Relaxed structures from a DFT study of interstitial H near the interface of amorphous HfO2 on amorphous InGa3Zn2O8

They can include metastable forms and reference structures, such as a clean host or a free molecule. Learned potentials proposed many of the starting structures, and made any amorphous part.

A periodic cell (Ga60HHf80In20O320Zn40, charge -1), relaxed in HSE06:
521
Lattice="11 11 0 -11 11 0 0 0 25.96" pbc="T T T"
O 6.276 8.4 0.007
Ga 0.891 4.942 0.144
O -4.838 8.405 0.078
O 0.606 1.363 0.373
Ga -9.226 9.283 0.555
Ga 1.816 9.504 0.574
O -6.678 10.969 0.637
H 1.677 12.553 0.616
O 4.47 5.782 0.737
O 4.443 11.015 0.698
Ga 0.912 15.343 0.687
O 4.535 16.687 0.746
In -1.616 13.283 0.77
O -0.669 5.967 0.897
O 0.365 8.346 0.853
O -7.58 8.426 0.902
O 3.41 8.503 0.89
Zn -6.232 12.899 0.904
O -0.553 16.672 0.932
O 0.463 19.026 0.874
In -1.248 2.475 1.108
Zn 4.852 12.902 1.078
O 7.774 9.908 1.307
O -3.296 9.85 1.414
O -3.797 16.774 1.639
O 1.8 5.594 1.657
O -3.782 5.9 1.726
Zn 7.113 7.871 1.708
Zn 7.365 11.805 1.719
Zn -3.917 7.962 1.824
In -1.192 9.815 1.775
Zn -3.806 11.728 1.828
O 1.953 16.474 1.828
In -1.173 20.741 1.789
O -9.955 10.357 1.917
O 1.08 10.537 1.957
Zn -5.365 15.616 2.038
Ga -6.52 9.756 2.064
Ga 4.541 9.787 2.095
Ga -9.598 12.286 2.101
O -7.853 13.03 2.13
O -4.872 13.656 2.127
Zn 5.766 15.582 2.083
Ga 0.441 6.861 2.241
Ga 1.614 12.39 2.214
O 6.33 13.652 2.169
O 0.774 14.159 2.324
Ga 0.583 17.735 2.266
O -1.962 18.656 2.3
O 0.61 3.027 2.392
In 3.422 6.806 2.442
O -1.913 7.745 2.435
O -1.674 11.87 2.373
O 3.377 13.077 2.412
O -2.076 14.652 2.398
O 9.377 11.852 2.465
Ga -2.067 16.54 2.483
In 3.521 17.777 2.467
O -2.035 3.78 2.594
Ga -2.103 5.668 2.611
Zn 2.591 3.854 2.667
O 5.217 8.07 2.839
O -5.78 8.096 2.886
Zn 2.868 14.863 2.896
O -5.238 11.042 3.032
O 5.851 11.031 3.017
O 1.679 7.925 3.093
O 1.75 18.86 3.148
O 4.185 4.929 3.354
O -7.659 10.184 3.446
O -0.382 5.806 3.545
O 3.368 10.179 3.475
Zn -3.483 13.979 3.493
O 4.389 16.001 3.482
O -0.373 16.774 3.542
Ga -9.478 9.659 3.705
Ga 1.507 9.715 3.706
Zn -6.958 12.042 3.653
Zn 7.61 13.893 3.657
Ga 0.137 4.069 3.867
O -0.675 9.705 3.943
Zn 4.188 11.951 3.852
Ga 0.309 15.107 3.908
O -0.714 20.595 3.935
O -9.821 11.741 4.052
O 1.201 11.87 4.091
O -2.795 16.965 4.254
O -2.795 6.076 4.377
In -0.901 11.843 4.419
In -1.925 18.878 4.438
In -1.936 8.011 4.526
Ga -4.248 10.644 4.514
Ga 6.83 10.6 4.483
In 10.105 11.772 4.471
O 1.876 4.251 4.562
Ga -5.567 7.885 4.738
Ga 5.453 7.868 4.68
O 7.13 8.828 4.672
O -3.913 8.879 4.727
O 2.004 15.315 4.664
O 3.431 6.905 4.859
O 3.488 17.976 4.907
O -0.753 2.952 5.03
O -2.928 11.911 4.955
O 8.064 11.946 4.952
O -0.679 13.996 4.987
Ga 3.427 5.057 5.136
O -4.352 14.524 5.074
O 6.656 14.557 5.154
Ga 3.566 16.158 5.242
O -7.307 12.949 5.26
O 3.726 12.909 5.397
Ga -3.781 16.169 5.534
Ga -3.784 5.205 5.603
O 1.62 9.346 5.561
O 1.603 20.344 5.574
O -5.131 6.433 5.748
O 5.895 6.418 5.678
O 5.912 11.209 5.96
O -5.113 11.274 6
In -9.096 12.257 5.991
Ga 2.754 8.052 6.099
In 1.902 12.251 6.062
Zn -5.919 13.895 6.142
Ga 2.762 19.098 6.142
Zn 5.084 13.929 6.219
O 4.58 8.69 6.298
O -6.418 8.733 6.366
O -1.269 18.885 6.409
O -0.201 0.329 6.533
O -1.245 7.932 6.467
O -0.182 11.357 6.547
Zn -0.018 20.33 6.646
Zn 0.037 9.361 6.689
Ga -0.553 3.4 6.792
O 4.076 4.528 6.8
Ga -3.511 12.144 6.758
Ga 7.476 12.112 6.759
Ga -0.549 14.413 6.775
O 4.126 15.562 6.891
Ga -6.253 10.424 7.125
Ga 4.746 10.376 7.078
O 1.045 2.627 7.31
O -0.464 5.149 7.275
O -3.064 5.208 7.328
O 1.04 13.659 7.335
O -3.06 16.194 7.254
O -0.463 16.159 7.268
Zn 5.666 7.224 7.379
Zn -5.348 7.267 7.439
O -7.978 11.028 7.379
O 3.034 10.98 7.401
O -1.905 2.333 7.586
Ga -1.876 6.635 7.619
O -4.666 13.345 7.572
O -1.906 13.346 7.551
O 6.341 13.306 7.592
Ga -1.885 17.622 7.596
O 2.038 7.461 7.687
O 2.045 18.455 7.699
O -2.682 10.797 7.806
O 8.319 10.765 7.788
O -3.591 7.685 8.214
O 7.403 7.654 8.199
Ga 9.931 11.641 8.192
Ga -1.061 11.665 8.199
Zn 0.914 5.926 8.253
Zn 0.92 16.916 8.254
O -5.219 10.426 8.624
O 5.784 10.381 8.575
O 0.386 20.838 8.641
In -3.312 3.605 8.716
Ga 4.208 4.681 8.729
O 0.417 9.842 8.668
In -3.31 14.63 8.681
Ga -3.545 9.446 8.848
Ga 7.442 9.413 8.835
Ga 4.216 15.691 8.817
O -6.451 6.684 8.921
O 4.535 6.676 8.851
Ga -8.813 10.359 8.884
Ga 2.211 10.366 8.932
Zn 1.782 2.668 9.01
Zn 1.751 13.698 9.045
O -7.23 13.894 9.141
O 3.761 13.894 9.146
O -0.804 6.907 9.203
Zn 5.526 12.466 9.162
Zn -5.507 12.569 9.191
O -0.81 17.916 9.188
Ga 2.842 7.405 9.425
Ga 2.842 18.417 9.435
O -5.005 15.658 9.522
O 2.365 5.483 9.569
O -7.547 9.203 9.554
O 3.447 9.184 9.613
O 6.012 15.646 9.588
O 2.354 16.495 9.58
Ga -0.273 8.726 10.017
O -9.045 11.79 9.969
O 1.967 11.819 9.986
O -1.067 12.018 10.036
O 9.916 12 10.029
Ga -0.291 19.711 9.992
O 8.928 9.331 10.116
O -2.048 9.35 10.12
O 7.185 13.045 10.111
O -3.815 13.097 10.114
In 6.299 6.644 10.172
In -4.653 6.655 10.189
O -2.148 15.191 10.428
O -2.171 4.163 10.493
O 6.404 8.822 10.466
O -4.571 8.851 10.47
O 1.329 7.843 10.59
Ga -6.133 9.907 10.65
O 1.332 18.868 10.576
O 1.124 3.165 10.748
Ga -1.454 5.873 10.668
Ga 4.858 9.871 10.7
O 4.841 11.687 10.745
Ga -1.453 16.884 10.659
O -6.169 11.726 10.77
O 1.077 14.207 10.761
Ga 8.317 11.907 10.998
Ga -2.668 11.976 11.005
Zn -10.506 11.459 11.138
In 3.392 13.058 11.15
O -2.872 17.867 11.14
O -2.837 6.89 11.162
Zn 0.518 11.515 11.183
In -7.683 13.016 11.193
Ga 1.84 4.839 11.374
Ga 1.818 15.864 11.401
Zn -3.696 14.518 11.61
O 3.516 4.032 11.692
O -0.025 5.335 11.656
Ga 7.929 8.791 11.668
Ga -3.05 8.85 11.663
Zn 7.224 14.427 11.652
O 3.509 15.086 11.655
O -0.044 16.392 11.698
O 0.104 9.638 11.835
O 0.075 20.62 11.823
O -5.802 6.63 11.905
O 5.075 6.669 11.856
In -0.708 3.126 12.013
In -0.661 14.155 12.102
O -3.303 10.734 12.196
O 7.665 10.664 12.181
O -6.504 9.355 12.347
O 4.521 9.396 12.421
Ga 4.729 5.051 12.523
Ga 1.132 8.051 12.485
O 8.394 13.046 12.501
O -2.562 13.125 12.502
Ga 4.762 16.029 12.541
Ga 1.136 19.078 12.473
O 0.034 1.29 12.836
O 2.081 6.322 12.794
O 2.086 17.381 12.799
O -8.135 11.995 12.937
O 2.918 12.067 12.886
O 0.115 12.323 12.916
O 6.016 14.804 13.032
O -4.774 15.123 13.001
Zn 5.673 8.047 13.193
Zn -5.301 8.071 13.183
O 1.223 3.726 13.342
O -3.401 8.294 13.344
O 1.269 14.812 13.331
O -0.418 7.428 13.378
O 7.582 8.219 13.357
Zn -0.628 10.45 13.447
O -0.409 18.482 13.425
Zn 10.388 10.411 13.459
Zn -7.524 10.232 13.615
Zn 3.407 10.284 13.594
O -1.389 4.223 13.715
Hf 0.178 5.518 13.82
O -1.302 15.25 13.812
Hf 0.229 16.588 13.878
O 2.131 8.613 14.038
O 2.107 19.662 14.03
Hf 1.608 1.978 14.109
Hf -3.563 11.832 14.105
Hf 7.416 11.77 14.066
Hf 1.785 13.099 14.119
O 4.266 16.308 14.329
O 4.243 5.216 14.351
Zn -2.079 7.542 14.507
Zn -2.044 18.558 14.537
Hf 3.126 6.895 14.696
O -2.115 10.691 14.734
O 8.914 10.666 14.709
O -5.229 13.063 14.75
Hf 3.166 17.961 14.68
O -6.114 8.008 14.942
O 5.727 12.805 14.868
O 4.917 7.826 14.968
O 0.351 10.526 15.106
O -10.552 10.705 15.085
Hf 5.309 14.766 15.14
Hf -5.318 15.036 15.085
O 6.218 10.413 15.232
O 1.583 5.67 15.307
O -4.904 10.645 15.264
O -2.417 13.143 15.337
O 8.498 13.105 15.293
O 3.091 10.797 15.426
O 3.203 13.9 15.404
O 1.64 16.748 15.352
O -3.962 4.877 15.542
O -1.044 5.929 15.542
O -7.743 10.644 15.5
O -7.929 13.54 15.5
O -3.722 16.062 15.649
O -0.923 16.964 15.638
Hf -2.126 4.122 15.675
O 0.505 2.074 15.803
O 0.716 12.934 15.815
Hf -1.886 15.127 15.812
O -3.111 7.886 16.116
Hf -9.438 9.443 16.147
Hf -0.985 11.802 16.103
Hf 9.927 11.839 16.101
Hf -6.424 12.017 16.099
Hf 1.562 9.412 16.161
O -2.949 18.879 16.191
Hf 4.793 11.535 16.285
Hf 6.194 8.674 16.401
Hf -4.888 8.871 16.423
O 2.658 7.631 16.593
O 2.705 18.692 16.593
O -0.058 8.048 16.727
O -0.008 19.121 16.78
O -0.113 4.086 16.98
Hf 0.554 6.12 16.998
O -0.015 15.011 16.968
O -5.625 14.937 17.077
O 5.311 14.93 17.135
Hf 0.672 17.203 17.093
Hf 1.798 2.987 17.166
Hf 1.955 14.001 17.153
O 4.765 9.734 17.441
O -5.575 7.166 17.519
O -0.969 10.334 17.502
O 9.952 10.398 17.545
O -2.609 4.316 17.638
O 5.505 7.142 17.625
O -5.133 12.172 17.628
Hf -1.935 8.454 17.709
O 6.124 12.132 17.701
O -2.536 15.204 17.725
Hf -4.264 5.574 17.775
O 3.604 12.741 17.776
Hf -1.896 19.482 17.845
O -1.496 1.87 17.858
O -6.114 9.67 17.94
O -3.574 9.672 17.901
O 2.159 10.045 17.905
O -8.916 10.153 17.86
O -1.379 12.746 17.905
O -7.575 12.862 17.891
Hf -4.143 16.534 17.871
O 2.073 4.86 17.985
O 2.174 15.839 18.005
O 7.354 9.543 18.058
Hf -7.347 8.024 18.445
Hf 3.632 8.094 18.44
O 0.977 1.78 18.599
O 1.234 12.879 18.63
O -2.841 6.834 18.655
O -2.769 17.763 18.724
Hf -0.999 3.687 18.837
Hf -5.79 13.798 18.829
Hf 5.331 13.768 18.841
O -0.292 5.828 18.879
Hf -0.862 14.545 18.889
O -0.25 16.669 18.889
O 1.63 18.457 18.98
O 1.658 7.655 19.155
Hf -4.694 10.887 19.222
Hf 10.143 11.509 19.233
Hf -1.05 11.284 19.298
Hf -8.398 11.476 19.331
Hf 2.753 11.483 19.271
Hf 6.591 10.993 19.374
O 6.064 15.735 19.433
O -0.982 8.491 19.549
O -4.884 15.662 19.497
O 3.784 6.377 19.608
O -0.889 19.324 19.61
O 3.822 17.423 19.689
O -4.156 13.05 19.788
Hf 1.714 5.706 19.905
O 4.739 11.916 19.948
O 7.008 13.092 19.867
Hf 1.763 16.569 19.936
O 3.633 9.448 19.989
O -6.463 11.924 20.001
O -7.812 9.379 20.071
O -2.786 10.786 20.137
O 0.762 10.793 20.141
O -2.209 4.549 20.183
O -10.245 10.714 20.157
O 8.508 10.789 20.186
O -2.115 15.4 20.242
O 0.659 3.968 20.31
Hf -1.639 6.508 20.42
O -1.064 12.968 20.422
O -6.884 14.444 20.431
O 4.21 14.393 20.437
O 0.739 14.853 20.364
O -1.183 2.143 20.467
Hf -1.541 17.377 20.462
Hf 0.938 19.71 20.54
Hf 0.743 8.812 20.631
O -4.981 9.72 20.944
O 6.294 9.763 21.023
O 2.501 12.498 21.081
O -8.755 12.643 21.117
Hf 4.649 5.332 21.192
Hf -3.517 14.312 21.227
Hf 4.726 16.281 21.19
O 0.301 6.84 21.327
O -3.02 7.69 21.325
Hf 7.672 14.281 21.343
O 0.388 17.686 21.275
Hf 0.661 13.101 21.432
O -2.875 18.602 21.383
Hf 0.484 2.398 21.566
O 2.593 5.674 21.735
O 2.654 16.514 21.747
Hf -6.728 8.988 21.865
Hf 4.456 9.076 21.85
Hf -3.034 9.642 21.852
O -0.936 9.551 21.94
Hf 8.236 9.555 21.858
O -4.386 4.89 21.987
O -5.754 7.145 22.034
O 5.283 7.181 22.009
O 2.299 8.517 22.036
Hf -6.913 12.993 21.988
Hf 4.258 13.003 22.043
O -4.476 15.897 22.02
O -0.608 20.368 22.015
O 2.25 19.33 22.121
O -1.934 5.66 22.401
O -4.915 13.125 22.431
O -6.984 10.917 22.482
O 4.374 10.972 22.535
O 6.28 13.165 22.541
O -1.967 16.525 22.494
Hf -3.806 6.656 22.937
O -2.461 13.756 22.86
O -6.884 14.978 22.877
O 4.252 14.958 22.924
O -2.262 2.849 23.003
O 0.638 11.687 22.99
Hf -3.751 17.615 22.979
Hf 1.652 6.896 23.066
O 0.417 14.17 23.129
Hf 1.595 17.644 23.091
O 0.449 3.543 23.168
O 0.403 0.962 23.262
O -3.855 8.671 23.533
O 7.248 8.658 23.502
O 8.771 10.683 23.517
O -2.578 10.9 23.499
Hf -0.566 10.332 23.845
Hf -1.244 15.173 23.821
Hf -0.215 21.095 23.818
Hf -1.378 4.476 23.924
O 0.373 8.411 24.008
O -6.808 8.876 24.011
O 4.253 8.95 24.034
O -7.889 12.711 24.04
O 3.23 12.711 23.96
O 0.464 19.13 24.076
Hf -3.968 13.039 24.25
O 0.166 16.669 24.27
O 3.117 6.393 24.372
O 3.072 17.254 24.436
O 0.336 5.888 24.451
O 5.804 5.922 24.504
O -5.189 5.971 24.482
Hf -7.154 10.83 24.518
O -5.1 11.246 24.497
Hf 7.135 13.216 24.451
Hf 4.064 10.918 24.572
Hf 1.225 2.237 24.667
O -2.452 6.483 24.67
O 6.195 11.298 24.697
Hf 1.202 12.831 24.675
Hf 4.135 4.494 24.751
Hf 4.043 15.371 24.828
O -2.539 17.538 24.785
O -9.164 10.258 24.974
O -2.971 3.943 25.118
Hf 7.581 9.892 25.137
O 2.091 10.586 25.107
Hf -3.67 9.931 25.207
O -2.801 14.651 25.166
Hf -6.411 7.388 25.323
Hf -0.805 7.431 25.335
O -5.565 14.004 25.302
Hf 4.63 7.471 25.363
O -1.689 9.274 25.405
O -0.387 11.727 25.382
O 5.429 13.971 25.436
Hf -0.735 18.156 25.37
O 2.331 3.868 25.477
O 2.308 14.673 25.548
O -1.343 20.317 25.497
O -0.32 3.587 25.564
O -0.211 14.27 25.596
Zn -3.725 16.268 25.749
Zn -3.795 5.519 25.817
O -3.208 12.072 25.934
O 8.269 12.326 25.927
